Relaxed crystal structures

Na3Hg4Tl2 (Cccm), relaxed in r2SCAN:
{"group": "Cccm", "cell": {"a": 8.89, "b": 15.398, "c": 6.694}, "sites": [["Na", "4a", 0, 0, 0.25], ["Na", "8h", 0, 0.3391, 0.25], ["Hg", "8l", 0.1652, 0.4979, 0], ["Hg", "8l", 0.1726, 0.1668, 0], ["Tl", "8l", 0.1618, 0.8351, 0]]}

Na2CdPb (F-43m), relaxed in r2SCAN:
{"group": "F-43m", "cell": {"a": 7.358}, "sites": [["Na", "4a", 0, 0, 0], ["Na", "4c", 0.25, 0.25, 0.25], ["Cd", "4b", 0.5, 0.5, 0.5], ["Pb", "4d", 0.75, 0.75, 0.75]]}

Na2SrSn4 (C2/c), relaxed in r2SCAN:
{"group": "C2/c", "cell": {"a": 18.889, "b": 6.825, "c": 6.613, "beta": 92.73}, "sites": [["Na", "8f", 0.2026, 0.1089, 0.2175], ["Sr", "4e", 0, 0.2747, 0.25], ["Sn", "8f", 0.0786, 0.7928, 0.2644], ["Sn", "8f", 0.1527, 0.487, 0.5081]]}

Na6ZnSn2 (C2/m), relaxed in r2SCAN:
{"group": "C2/m", "cell": {"a": 9.995, "b": 5.455, "c": 9.288, "beta": 97.96}, "sites": [["Na", "4i", 0.1739, 0, 0.5932], ["Na", "4i", 0.2939, 0, 0.9322], ["Na", "4i", 0.4699, 0, 0.2739], ["Zn", "2a", 0, 0, 0], ["Sn", "4i", 0.1445, 0, 0.2501]]}
